Relaxed surfaces of ScRh2F9 (P321)

Miller indices refer to the conventional cell with roughly a = 5.0 Å, c = 7.2 Å. A slab's termination, or an adsorbate's site, needn't be the most stable one. Unless it was free, the lattice is the bulk crystal's, which may come from another functional.

A (11-24) slab (72 F, 16 Rh and 8 Sc atoms), relaxed in r2SCAN with the first 36 atoms held:
96
Lattice="8.4822 0 0 0 12.1602 0 0 0 26.0645" pbc="T T F"
F 0 3.792 10.923
F 2.812 3.77 10.94
F 5.67 3.77 10.94
Rh 2.827 1.794 10.994
F 2.927 11.978 10.962
F 8.381 11.976 10.963
F 5.656 11.836 11.066
Rh 1.414 5.103 11.359
F 0.102 6.515 11.805
F 5.555 6.518 11.804
F 2.826 6.376 11.908
Sc 0 8.542 11.902
F 1.429 1.798 12.391
F 4.241 1.82 12.375
F 7.053 1.798 12.391
F 4.14 10.004 12.414
F 7.169 10.006 12.413
Rh 7.069 11.982 12.445
F 1.415 9.864 12.517
Rh 5.655 3.131 12.81
F 1.314 4.545 13.255
F 4.343 4.543 13.256
F 7.067 4.404 13.359
Sc 4.241 6.57 13.353
F 0 12.007 13.826
F 2.812 11.986 13.842
F 5.67 11.986 13.842
F 2.927 8.034 13.864
F 8.381 8.031 13.866
Rh 2.827 10.01 13.896
F 5.656 7.892 13.968
Rh 1.414 1.158 14.261
F 0.102 2.571 14.708
F 5.555 2.573 14.706
F 2.826 2.431 14.81
Sc 0 4.598 14.804
F 4.54 1.303 6.435
F 7.147 0.347 7.573
F 1.436 11.963 7.629
F 0.092 7.748 7.749
F 2.943 3.822 7.934
Sc 5.371 1.217 8.037
F 2.733 7.681 8.031
F 5.777 3.31 8.135
F 5.718 7.568 8.056
F 8.397 3.636 8.178
Rh 2.795 5.657 8.156
Rh 1.304 8.936 8.52
F 4.915 11.472 8.727
Sc 0.168 0.202 8.901
F 8.423 10.269 9.014
F 2.65 10.2 9.233
F 7.038 5.659 9.445
Rh 7.092 3.683 9.518
F 1.402 5.761 9.5
F 4.241 5.756 9.478
F 7.117 1.718 9.583
F 4.153 1.776 9.563
F 1.407 1.655 9.651
Rh 5.68 7.042 9.841
F 4.493 8.564 10.234
F 1.33 8.341 10.343
F 7.117 8.26 10.425
Sc 4.226 10.581 10.371
F 4.236 5.954 15.283
F 7.141 6.07 15.295
F 4.315 10.04 15.269
F 7.179 10.031 15.291
F 1.441 5.922 15.421
Rh 7.098 8.046 15.353
F 1.488 9.992 15.391
Rh 5.765 11.38 15.674
F 7.087 0.694 15.966
F 4.386 0.523 16.084
F 1.139 0.48 16.164
Sc 4.117 2.528 16.367
F 3.018 7.992 16.544
F 0.042 8.074 16.721
F 2.847 4.107 16.814
F 8.283 4.395 16.795
Rh 2.896 6.053 16.776
F 5.653 3.822 16.9
F 5.893 7.797 16.908
Rh 1.681 9.249 17.183
Sc 8.084 0.107 17.574
F 6.373 11.041 17.572
Rh 7.26 2.955 17.681
Rh 6.288 6.076 17.822
F 3.117 10.203 17.896
F 3.82 2.045 18.109
F 0.489 10.597 18.069
F 0.37 1.918 18.229
F 4.316 6.09 18.158
F 1.628 6.289 18.162
F 6.537 1.302 18.462
F 6.858 4.485 18.896

A (22-41) slab (81 F, 18 Rh and 9 Sc atoms), relaxed in r2SCAN with the first 42 atoms held:
108
Lattice="8.4822 0 0 4.2411 14.6203 0 0 0 25.7364" pbc="T T F"
Sc 8.482 14.21 10.861
F 5.555 5.581 10.99
F 8.584 5.58 10.993
F 4.241 10.524 11.044
F 7.053 10.519 11.071
F 9.912 10.519 11.071
F 2.826 5.551 11.164
Rh 7.069 2.031 11.276
F 2.927 8.103 11.419
F 8.381 8.102 11.421
F 5.656 8.073 11.592
Rh 1.414 4.254 11.653
Sc 4.241 6.695 12.068
F 5.555 12.686 12.197
F 8.584 12.685 12.2
F 2.812 3.004 12.278
F 5.67 3.004 12.278
F 8.482 3.009 12.251
F 11.308 12.656 12.371
Rh 7.069 9.136 12.483
F 4.14 0.587 12.628
F 7.169 0.587 12.626
F 1.415 0.558 12.799
Rh 9.896 11.359 12.86
Sc 4.241 13.8 13.275
F 4.343 5.17 13.407
F 9.796 5.171 13.404
F 5.67 10.109 13.485
F 8.482 10.114 13.458
F 11.294 10.109 13.485
F 7.067 5.141 13.578
Rh 2.827 1.621 13.69
F 4.14 7.692 13.836
F 7.169 7.693 13.833
F 9.897 7.663 14.006
Rh 5.655 3.844 14.067
Sc 8.482 6.285 14.482
F 4.343 12.275 14.614
F 9.796 12.276 14.611
F 1.429 2.594 14.692
F 4.241 2.599 14.665
F 7.053 2.594 14.692
F 4.044 12.924 7.45
F 2.782 3.448 7.496
F 5.67 3.636 7.648
F 10.745 14.585 7.804
F 1.375 1.147 7.935
F 8.781 11.862 8.069
Rh 10.65 12.545 8.094
F 4.021 1.053 8.153
F 11.159 10.7 8.432
Sc 8.386 0.021 8.507
F 9.709 6.35 8.523
F 4.241 5.735 8.647
F 6.938 5.834 8.693
F 6.139 10.994 8.67
Rh 7.988 10.151 8.773
Rh 2.805 2.261 8.902
F 4.065 8.549 9.034
F 7.065 8.457 9.04
F 9.608 8.863 9.101
Rh 5.536 4.574 9.229
Sc 8.365 6.962 9.578
F 4.174 3.279 9.872
F 1.431 3.372 9.881
F 7.035 3.426 9.911
F 7.141 13.017 9.939
F 10.032 13.07 9.893
F 4.432 13.202 9.878
Rh 2.821 9.529 10.028
F 8.363 1.079 10.158
F 2.797 0.911 10.41
F 5.655 0.963 10.403
Rh 5.69 11.779 10.443
F 7.124 12.135 14.805
Rh 2.825 8.729 14.888
F 2.944 0.152 14.95
F 8.408 0.095 15.093
Rh 5.671 10.888 15.274
F 5.602 0.122 15.64
F 5.633 4.793 15.808
F 8.623 4.791 15.781
F 7.103 9.689 15.801
Sc 8.354 13.401 15.793
F 2.925 4.753 15.907
F 4.235 9.68 15.876
F 9.964 9.727 15.892
Rh 7.148 1.283 16.204
F 8.444 7.246 16.319
F 2.958 7.394 16.348
Rh 1.513 3.499 16.468
F 5.747 7.387 16.634
Sc 4.302 5.925 16.792
F 2.771 2.263 17.047
F 8.612 2.257 17.073
F 6.695 13.704 17.074
F 5.967 2.277 17.248
F 5.67 11.404 17.174
Rh 7.258 8.447 17.347
F 11.637 11.954 17.276
F 8.907 12.271 17.356
Rh 10.146 10.715 17.642
F 11.802 14.588 17.617
Sc 4.811 13.201 17.654
F 1.486 4.432 18.078
F 8.686 9.496 18.242
F 4.416 5.809 18.599
F 4.943 12.997 19.446

A (02-21) slab (54 F, 12 Rh and 6 Sc atoms), relaxed in r2SCAN with the first 27 atoms held:
72
Lattice="4.8972 0 0 -2.4486 15.0248 0 0 0 27.0674" pbc="T T F"
F 1.749 7.283 11.519
F 0.825 12.362 11.48
F 4.024 2.453 11.571
Sc 2.449 1.197 11.834
F -0.7 10.136 12.15
F 1.576 14.966 12.098
F 3.274 5.058 12.188
Rh 0 3.972 12.491
F 1.573 2.795 12.733
F -1.65 12.765 12.851
F -0.876 7.71 12.969
Rh 2.449 6.534 13.211
F 0.825 5.448 13.514
F 1.749 0.37 13.553
F 1.576 10.564 13.605
Sc 0 9.308 13.869
F 1.576 8.052 14.132
F 4.197 3.222 14.184
F 0.825 13.168 14.223
Rh 2.449 12.082 14.526
F -0.876 10.906 14.768
F 3.247 5.851 14.886
F 4.021 0.796 15.004
Rh 0 14.645 15.246
F -1.623 13.559 15.549
F 1.576 3.65 15.639
F -0.7 8.481 15.587
F 1.784 1.449 7.289
F -0.68 5.957 7.523
F -1.18 13.857 7.702
F 0.953 3.937 8.063
F 1.719 8.858 8.17
Rh 2.616 2.914 8.324
F 4.228 1.716 8.47
Sc 0.773 0.285 8.628
F 1.668 6.386 8.916
F 0.698 11.623 8.882
Rh 0.059 5.362 9.126
F 3.363 4.282 9.509
F -0.832 9.405 9.548
F 1.683 14.304 9.554
Sc 2.434 8.164 9.684
F 1.861 1.848 9.9
F -0.816 6.848 10.022
F -1.637 11.969 10.144
Rh 0.017 10.893 10.437
F 1.568 9.761 10.739
F -0.937 14.688 10.743
F 0.839 4.604 10.826
Rh 2.421 13.42 11.17
Sc 0.006 2.424 15.974
F 1.634 1.157 16.131
F 1.694 11.293 16.165
F 0.745 6.302 16.395
Rh 2.375 5.179 16.601
F 3.923 3.953 16.794
F 0.729 13.783 16.873
F 1.426 8.965 17.281
Rh -0.136 7.775 17.395
F 3.132 6.7 17.589
F -0.155 1.546 17.802
Sc 2.292 10.643 17.914
F -1.531 12.314 18.027
F 1.654 4.441 18.151
F -1.053 9.398 18.226
Rh -0.137 13.579 18.667
F 0.949 11.631 18.897
Rh 0.713 0.332 19.125
F 0.439 7.224 19.078
F 2.156 1.496 19.242
F 1.424 14.452 19.424
F -1.035 13.978 20.4

A (20-25) slab (81 F, 18 Rh and 9 Sc atoms), relaxed in r2SCAN with the first 39 atoms held:
108
Lattice="4.8972 0 0 2.4486 25.6404 0 0 0 25.4325" pbc="T T F"
F 4.197 5.941 10.83
F 5.722 22.976 10.775
Rh 4.897 7.782 11.026
F 1.573 0.911 11.156
F 5.695 9.585 11.164
F 6.47 18.258 11.172
Rh 4.897 11.388 11.302
F 4.197 13.228 11.498
F 3.274 21.833 11.552
F 1.576 4.686 11.683
Sc 4.897 15.118 11.76
F 6.473 25.549 11.837
F 3.274 8.402 11.967
F 4.197 17.007 12.022
Rh 4.897 18.848 12.218
F 1.573 11.978 12.348
F 4.021 3.684 12.364
F 5.695 20.651 12.356
Rh 4.897 22.454 12.494
F 0.825 7.259 12.745
F 4.197 24.295 12.69
F 1.576 15.753 12.875
Sc 2.449 0.544 12.952
F 4.024 10.975 13.029
F 1.749 2.433 13.214
F 3.274 19.469 13.159
Rh 2.449 4.274 13.41
F 3.247 6.077 13.548
F 6.47 23.044 13.54
F 4.021 14.75 13.556
Rh 2.449 7.88 13.686
F 1.749 9.721 13.882
F 5.722 18.326 13.937
F 4.024 1.179 14.067
Sc 2.449 11.61 14.144
F 4.024 22.042 14.221
F 0.825 4.895 14.352
F 1.749 13.5 14.406
Rh 2.449 15.34 14.602
F 1.827 2.181 6.366
F 2.226 7.038 6.986
F 3.412 15.251 7.31
F 3.329 10.059 7.558
Rh 2.573 0.881 7.711
Rh 2.689 3.344 7.738
F 3.506 18.722 7.811
F 5.933 14.217 7.948
F 6.54 22.876 8.193
F 0.673 0.751 8.309
Sc 2.421 8.307 8.3
F 1.051 9.744 8.505
Rh 2.227 11.342 8.671
F 3.283 13.018 8.731
F 3.738 4.45 8.947
Rh 2.514 14.866 8.866
F 3.989 21.808 8.898
F 1.866 16.737 8.989
F 1.308 3.54 9.112
F 4.119 8.076 9.237
F 5.697 25.411 9.172
Sc 2.511 18.669 9.336
F 6.641 20.52 9.519
F 5.721 12.185 9.712
Rh 2.456 22.353 9.775
F 1.584 7.315 9.895
F 4.054 15.501 9.98
F 3.244 24.167 9.974
Rh 4.878 0.308 10.127
F 4.186 2.173 10.289
F 3.288 10.721 10.279
F 4.083 19.193 10.458
Sc 4.883 4.069 10.617
F 1.597 14.554 10.653
F 1.625 0.196 14.731
F 4.021 8.495 14.685
F 3.242 17.132 14.774
Rh 2.43 18.944 14.877
F 6.521 20.75 15.021
F 3.305 3.745 15.087
F 4.093 12.224 15.265
F 1.618 7.526 15.424
Sc 2.435 22.64 15.381
F 5.774 16.012 15.592
F 6.884 24.557 15.708
Rh 4.962 0.819 15.833
F 4.058 19.412 15.824
F 0.802 2.646 15.907
F 1.615 11.21 15.901
Rh 4.887 4.42 16.141
F 3.226 14.771 16.319
F 4.158 6.269 16.395
Sc 4.944 8.09 16.533
F 6.454 18.824 16.644
F 3.431 1.327 16.707
F 3.586 21.77 16.746
F 6.026 22.334 16.846
F 4.208 9.993 16.862
F 1.512 5.023 16.991
Rh 4.913 11.856 16.966
Sc 5.192 20.502 17.047
F 5.727 13.648 17.065
Rh 4.821 15.449 17.229
F 0.978 0.415 17.369
F 4.05 3.976 17.707
F 3.995 17.065 17.663
F 1.147 8.308 17.981
F 3.501 12.461 18.061
F 5.014 20.139 18.81

A (10-14) slab (63 F, 14 Rh and 7 Sc atoms), relaxed in r2SCAN with the first 30 atoms held:
84
Lattice="4.8972 0 0 0 18.4318 0 0 0 26.0974" pbc="T T F"
F 4.024 17.753 10.949
F 3.247 4.227 11.39
F 1.573 10.248 11.358
Sc 0 13.443 11.39
F 1.573 16.637 11.423
F 4.024 9.133 11.832
F 0.825 2.911 11.949
Rh 2.449 5.969 11.875
F 4.197 15.245 12.014
F 1.749 7.737 12.425
F 3.274 1.639 12.49
F 1.576 13.849 12.607
Rh 0 17.013 12.564
F 0.798 0.323 13.049
F 4.021 6.345 13.016
Sc 2.449 9.539 13.049
F 4.021 12.734 13.081
Rh 0 2.065 13.534
F 1.576 5.229 13.49
F 3.274 17.44 13.608
F 1.749 11.342 13.673
F 4.197 3.833 14.083
F 0.825 16.167 14.148
Rh 2.449 13.11 14.222
F 4.024 9.946 14.266
F 1.573 2.441 14.674
Sc 0 5.636 14.707
F 1.573 8.83 14.74
F 3.247 14.852 14.707
F 4.024 1.326 15.148
F 4.634 2.732 6.627
F 1.078 14.659 7.117
F 3.786 7.097 7.79
F 2.967 12.937 7.765
F 0.938 5.326 8.021
F 2.746 0.083 8.187
Sc 4.888 3.411 8.278
F 3.35 15.864 8.341
Rh 2.957 11.137 8.5
F 0.968 10.564 8.615
Rh 2.081 14.439 8.652
F 3.569 4.786 8.894
F 1.697 3.053 9.197
Rh 4.682 6.353 9.236
F 3.354 9.341 9.163
F 1.051 15.976 9.255
F 0.804 13.17 9.535
F 0.844 8.014 9.617
Sc 2.502 17.435 9.641
F 4.061 2.205 9.748
Rh 0.062 9.743 10.2
F 3.215 13.912 10.276
F 3.3 7.02 10.446
F 1.705 0.705 10.488
F 4.204 11.523 10.742
F 0.834 5.515 10.794
Rh 2.467 2.458 10.901
Rh 2.467 16.621 15.197
F 0.834 13.563 15.304
F 4.204 7.556 15.355
F 1.705 18.373 15.609
F 3.3 12.059 15.652
F 3.215 5.167 15.822
Rh 0.062 9.336 15.897
F 4.061 16.874 16.349
Sc 2.502 1.644 16.456
F 0.844 11.065 16.481
F 0.804 5.909 16.563
F 1.051 3.103 16.842
F 3.354 9.738 16.935
Rh 4.682 12.726 16.862
F 1.697 16.026 16.9
F 3.569 14.292 17.204
Rh 2.081 4.64 17.446
F 0.968 8.514 17.482
Rh 2.957 7.942 17.597
F 3.35 3.215 17.756
Sc 4.888 15.667 17.819
F 2.746 0.564 17.91
F 0.938 13.753 18.076
F 2.967 6.141 18.333
F 3.786 11.982 18.307
F 1.078 4.419 18.98
F 4.634 16.347 19.47

A (11-20) slab (45 F, 10 Rh and 5 Sc atoms), relaxed in r2SCAN with the first 24 atoms held:
60
Lattice="7.2069 0 0 0 8.4822 0 0 0 27.1457" pbc="T T F"
F 3.603 1.429 11.6
F 3.603 4.241 11.573
F 3.603 7.053 11.6
F 1.279 0.102 12.35
F 5.928 2.927 12.347
F 1.279 5.555 12.347
F 5.928 8.381 12.35
F 1.279 2.826 12.523
F 5.928 5.656 12.523
Rh 2.476 1.414 13.223
Sc 0 4.241 13.223
Rh 4.731 7.069 13.223
F 3.603 0 14.021
F 3.603 2.812 14.048
F 3.603 5.67 14.048
F 1.279 1.314 14.796
F 5.928 4.14 14.799
F 1.279 4.343 14.799
F 5.928 7.169 14.796
F 5.928 1.415 14.972
F 1.279 7.067 14.972
Sc 0 0 15.672
Rh 4.731 2.827 15.672
Rh 2.476 5.655 15.672
F 5.496 8.376 7.19
F 1.073 2.87 7.636
F 5.804 5.578 7.558
F 1.336 5.758 7.563
Rh 2.39 1.457 8.287
Rh 4.652 7.061 8.263
Sc 0.191 4.542 8.352
F 3.495 8.475 9.042
F 3.701 2.808 9.075
F 3.658 5.603 9.222
F 5.892 7.173 9.74
F 1.158 1.229 9.848
F 5.975 4.053 9.788
F 1.341 4.283 9.965
F 5.867 1.354 10.068
F 1.205 7.001 10.099
Rh 4.743 2.822 10.747
Rh 2.49 5.641 10.799
Sc 7.178 8.451 10.8
F 3.575 1.418 16.448
F 3.609 4.24 16.464
F 3.567 7.055 16.511
F 1.264 0.144 17.222
F 5.922 2.885 17.232
F 1.301 5.586 17.246
F 5.893 8.363 17.184
F 1.383 2.852 17.418
F 5.842 5.601 17.436
Sc 0.011 4.233 18.031
Rh 2.569 1.434 18.097
Rh 4.728 7.048 18.152
F 3.625 0.004 18.922
F 3.639 2.673 18.983
F 3.61 5.817 18.953
F 5.898 7.146 19.579
F 0.129 3.971 19.81

A (21-32) slab (72 F, 16 Rh and 8 Sc atoms), relaxed in r2SCAN with the first 37 atoms held:
96
Lattice="8.7133 0 0 -3.2085 11.7293 0 0 0 26.1992" pbc="T T F"
Sc 4.129 1.129 10.933
Rh 0.216 5.01 10.903
F -0.284 6.923 11.005
Rh 4.833 8.977 10.963
F 3.563 3.076 11.069
F 0.995 9.32 11.318
F 2.061 5.489 11.426
F 4.84 5.468 11.384
F 5.679 0.183 11.844
F 3.452 7.937 11.92
F 6.314 8.063 11.904
Rh 7.553 0.545 12.367
Rh 3.457 4.512 12.427
Sc -0.456 8.393 12.397
F 4.813 10.354 12.381
F 7.053 2.457 12.47
F -1.022 10.34 12.534
F 3.464 1.002 12.848
F -0.381 4.854 12.783
F 0.684 1.023 12.891
F 1.094 7.447 13.308
F 2.076 3.471 13.384
F 4.938 3.597 13.369
F 3.437 5.888 13.846
Rh 2.968 7.808 13.832
Rh 2.081 0.046 13.892
Sc 6.881 3.927 13.862
F 2.469 9.72 13.934
F 6.315 5.874 13.998
F 6.956 0.388 14.248
F -1.121 8.266 14.313
F 4.813 8.287 14.355
F -0.282 2.981 14.773
F -2.509 10.734 14.849
F 0.353 10.86 14.834
F 2.061 1.422 15.31
Rh 1.592 3.342 15.296
F -1.402 9.987 6.722
F 2.035 9.254 7.579
F 1.127 0.501 8.103
F 4.035 5.646 8.108
F 6.57 0.177 8.274
F 6.914 6.439 8.275
F -0.709 2.598 8.377
Rh 6.114 1.974 8.502
F 2.011 3.231 8.512
F 5.596 3.866 8.48
Sc -1.185 10.428 8.452
Rh 2.197 5.316 8.605
F 4.228 1.524 8.796
F -0.232 8.661 8.889
F 0.34 5.15 8.976
F 2.202 7.236 9.338
Sc 5.662 5.679 9.359
Rh 1.603 9.118 9.382
F 0.715 10.932 9.442
Rh 0.779 1.877 9.463
F 4.909 7.568 9.643
F 3.388 9.832 9.942
F -2.505 9.933 9.876
F 2.2 0.869 10.446
F 5.927 2.153 10.375
F 8.21 0.663 10.451
F 7.074 4.647 10.508
F 0.616 3.108 10.972
F 1.101 5.259 15.345
Rh 6.244 7.317 15.382
Sc 2.289 11.118 15.389
F 4.885 1.28 15.578
F 2.553 7.577 15.745
F 3.423 3.83 15.823
F 6.416 3.614 15.991
F 0.387 8.664 16.078
F 4.862 6.196 16.296
F -0.974 6.408 16.346
F 3.835 10.333 16.376
Sc 1.034 6.749 16.709
F -2.325 8.779 16.816
Rh 5.732 10.725 16.804
F 8.402 0.884 16.873
Rh 4.677 2.755 16.913
F 0.894 3.332 17.135
F -1.118 11.197 17.143
F 1.453 10.569 17.371
Sc 7.727 2.685 17.477
Rh -0.197 9.575 17.642
F 3.265 1.899 17.787
F 2.352 5.8 17.804
F 6.017 1.699 17.915
Rh 4.351 6.153 18.156
F 3.926 7.976 18.22
F 4.675 4.16 18.286
F 0.621 7.915 18.354
F 6.134 6.455 18.639
F 5.469 10.608 18.664
F -0.948 3.561 19.055

A (21-32) slab (72 F, 16 Rh and 8 Sc atoms), relaxed in r2SCAN with the first 37 atoms held:
96
Lattice="8.7133 0 0 -3.2085 11.7293 0 0 0 26.1992" pbc="T T F"
Sc 4.129 1.129 10.933
Rh 0.216 5.01 10.903
F -0.284 6.923 11.005
Rh 4.833 8.977 10.963
F 3.563 3.076 11.069
F 0.995 9.32 11.318
F 2.061 5.489 11.426
F 4.84 5.468 11.384
F 5.679 0.183 11.844
F 3.452 7.937 11.92
F 6.314 8.063 11.904
Rh 7.553 0.545 12.367
Rh 3.457 4.512 12.427
Sc -0.456 8.393 12.397
F 4.813 10.354 12.381
F 7.053 2.457 12.47
F -1.022 10.34 12.534
F 3.464 1.002 12.848
F -0.381 4.854 12.783
F 0.684 1.023 12.891
F 1.094 7.447 13.308
F 2.076 3.471 13.384
F 4.938 3.597 13.369
F 3.437 5.888 13.846
Rh 2.968 7.808 13.832
Rh 2.081 0.046 13.892
Sc 6.881 3.927 13.862
F 2.469 9.72 13.934
F 6.315 5.874 13.998
F 6.956 0.388 14.248
F -1.121 8.266 14.313
F 4.813 8.287 14.355
F -0.282 2.981 14.773
F -2.509 10.734 14.849
F 0.353 10.86 14.834
F 2.061 1.422 15.31
Rh 1.592 3.342 15.296
F -1.342 10.011 6.735
F 2.046 9.216 7.582
F 1.112 0.504 8.095
F 4.038 5.65 8.092
F 6.573 0.18 8.272
F 6.915 6.433 8.277
F -0.713 2.604 8.379
Rh 6.113 1.976 8.501
F 2.006 3.226 8.495
F 5.578 3.862 8.486
Sc -1.172 10.451 8.471
Rh 2.204 5.312 8.595
F 4.228 1.527 8.791
F -0.23 8.669 8.911
F 0.35 5.159 8.978
F 2.199 7.225 9.342
Sc 5.658 5.68 9.361
Rh 1.607 9.116 9.386
F 0.727 10.938 9.442
Rh 0.776 1.879 9.457
F 4.908 7.57 9.641
F 3.384 9.829 9.948
F -2.506 9.934 9.875
F 2.201 0.859 10.427
F 5.928 2.148 10.374
F 8.211 0.666 10.45
F 7.075 4.646 10.502
F 0.622 3.109 10.968
F 1.098 5.261 15.354
Rh 6.238 7.319 15.382
Sc 2.288 11.116 15.394
F 4.886 1.289 15.565
F 2.535 7.59 15.742
F 3.424 3.83 15.819
F 6.415 3.61 15.987
F 0.34 8.659 16.122
F 4.854 6.203 16.298
F -0.986 6.404 16.357
F 3.851 10.324 16.352
Sc 1.019 6.762 16.716
F -2.372 8.758 16.805
Rh 5.743 10.704 16.807
F 8.425 0.873 16.895
Rh 4.677 2.753 16.904
F 0.9 3.329 17.136
F -1.11 11.176 17.185
F 1.487 10.607 17.342
Sc 7.736 2.671 17.465
Rh -0.144 9.59 17.729
F 3.267 1.898 17.778
F 2.354 5.79 17.787
F 6.017 1.694 17.899
Rh 4.341 6.15 18.159
F 3.904 7.964 18.243
F 4.67 4.158 18.277
F 0.702 7.919 18.395
F 6.117 6.452 18.657
F 5.451 10.573 18.663
F -0.955 3.556 19.04

A (11-24) slab (72 F, 16 Rh and 8 Sc atoms), relaxed in r2SCAN with the first 36 atoms held:
96
Lattice="8.4822 0 0 0 12.1602 0 0 0 26.508" pbc="T T F"
F 1.415 1.648 11.064
Rh 5.655 7.075 11.357
F 1.314 8.49 11.802
F 4.343 8.488 11.804
F 7.067 8.348 11.906
Sc 4.241 10.515 11.9
Rh 2.827 1.794 12.443
F 0 3.792 12.373
F 2.812 3.77 12.389
F 5.67 3.77 12.389
F 2.927 11.978 12.411
F 8.381 11.976 12.413
F 5.656 11.836 12.515
Rh 1.414 5.103 12.808
F 0.102 6.515 13.255
F 5.555 6.518 13.253
F 2.826 6.376 13.357
Sc 0 8.542 13.351
F 1.429 1.798 13.84
F 4.241 1.82 13.824
F 7.053 1.798 13.84
F 4.14 10.004 13.864
F 7.169 10.006 13.862
Rh 7.069 11.982 13.894
F 1.415 9.864 13.967
Rh 5.655 3.131 14.259
F 1.314 4.545 14.704
F 4.343 4.543 14.706
F 7.067 4.404 14.809
Sc 4.241 6.57 14.802
F 2.927 8.034 15.314
F 8.381 8.031 15.315
Rh 2.827 10.01 15.346
F 0 12.007 15.275
F 2.812 11.986 15.291
F 5.67 11.986 15.291
F 7.838 4.097 6.56
F 4.587 2.447 7.148
F 5.223 9.508 7.519
F 6.833 6.652 7.683
Sc 7.988 5.063 8.064
F 1.389 5.635 8.111
F 4.154 5.755 8.115
F 1.443 9.593 8.056
Rh 6.9 8.572 8.237
F 7.239 10.517 8.376
Rh 5.459 11.351 8.377
F 3.764 0.189 8.514
F 0.397 0.757 8.674
Sc 4.337 2.249 8.947
F 6.05 0.9 9.083
F 8.445 7.84 9.258
F 2.984 3.713 9.384
F 5.779 3.632 9.501
F 8.377 3.753 9.524
Rh 2.86 5.704 9.473
F 2.797 7.673 9.478
F 5.596 7.893 9.571
Rh 1.426 9.049 9.86
F 5.46 10.714 10.203
Sc 8.468 0.42 10.426
F 2.887 10.258 10.426
F 0.232 10.54 10.369
F 7.027 5.746 10.766
F 1.419 5.692 10.905
F 4.264 5.746 10.875
F 4.132 1.719 10.964
Rh 7.075 3.757 11.005
F 7.168 1.813 11.115
F 5.588 7.891 15.515
Rh 1.437 1.133 15.709
F 2.949 2.384 16.06
F 0.15 2.509 16.114
F 5.57 2.623 16.175
Sc 8.264 4.459 16.437
F 3.724 5.99 16.714
F 7.101 6.127 16.726
Rh 7.071 8.063 16.838
F 1.507 9.969 16.79
F 4.183 9.991 16.79
F 7.08 10.042 16.784
Rh 5.677 11.335 17.241
F 1.487 0.597 17.504
F 1.106 5.612 17.524
F 6.973 0.439 17.641
Sc 4.204 2.476 17.575
F 4.354 0.572 17.843
Rh 2.071 8.413 17.823
F 7.389 3.815 17.926
F 0.092 8.113 18.122
Rh 2.853 5.082 18.237
F 5.796 7.99 18.205
F 2.402 3.165 18.331
F 4.603 4.179 18.656
F 2.862 6.967 18.876
F 5.575 10.726 18.984

A (11-21) slab (45 F, 10 Rh and 5 Sc atoms), relaxed in r2SCAN with the first 22 atoms held:
60
Lattice="8.4822 0 0 4.2411 7.6115 0 0 0 26.3282" pbc="T T F"
Rh 11.31 7.593 11.639
F 5.555 3.531 11.92
F 8.584 3.53 11.923
F 2.826 3.475 12.087
Rh 1.414 2.116 12.364
F 8.381 5.953 12.746
F 11.41 5.953 12.743
F 2.812 0.783 12.783
F 5.67 0.783 12.783
F 8.482 0.792 12.757
F 5.656 5.897 12.91
Sc 4.241 4.461 13.161
Rh 7.069 6.805 13.957
F 4.343 2.743 14.241
F 9.796 2.744 14.239
F 7.067 2.687 14.405
Rh 5.655 1.329 14.683
F 4.241 0.004 15.076
F 4.14 5.165 15.064
F 7.169 5.166 15.062
F 5.67 7.607 15.102
F 11.294 7.607 15.102
F 2.934 4.435 7.485
F 3.063 1.541 7.894
F 11.264 7.229 7.924
F 9.156 2.698 7.997
F 5.708 2.205 8.272
F 5.694 6.818 8.372
Sc 3.892 5.969 8.544
Rh 2.298 3.122 8.791
F 8.24 6.416 8.833
Rh 2.854 0.253 9.38
F 4.107 3.959 9.588
F 10.019 4.635 9.735
F 6.97 4.155 9.785
Rh 5.619 2.737 10.048
F 1.621 1.733 10.271
F 4.216 1.335 10.403
F 4.056 6.626 10.43
F 7.115 1.56 10.478
F 9.821 6.783 10.71
Sc 8.38 5.295 10.762
F 6.838 6.619 10.851
Sc 8.489 3.667 15.525
F 9.913 5.137 15.506
F 2.859 2.112 16.252
Rh 11.417 6.049 16.406
F 5.48 1.976 16.544
F 8.609 2.003 16.586
Rh 1.639 0.783 16.889
F 7.342 7.145 17.225
F 7.973 4.35 17.379
F 4.634 6.774 17.447
F 3.077 4.458 17.549
Rh 6.351 5.467 17.549
F 10.291 6.887 17.63
Sc 4.034 2.557 17.94
F 5.475 3.914 18.331
F 2.072 1.737 18.54
F 4.592 1.579 19.362
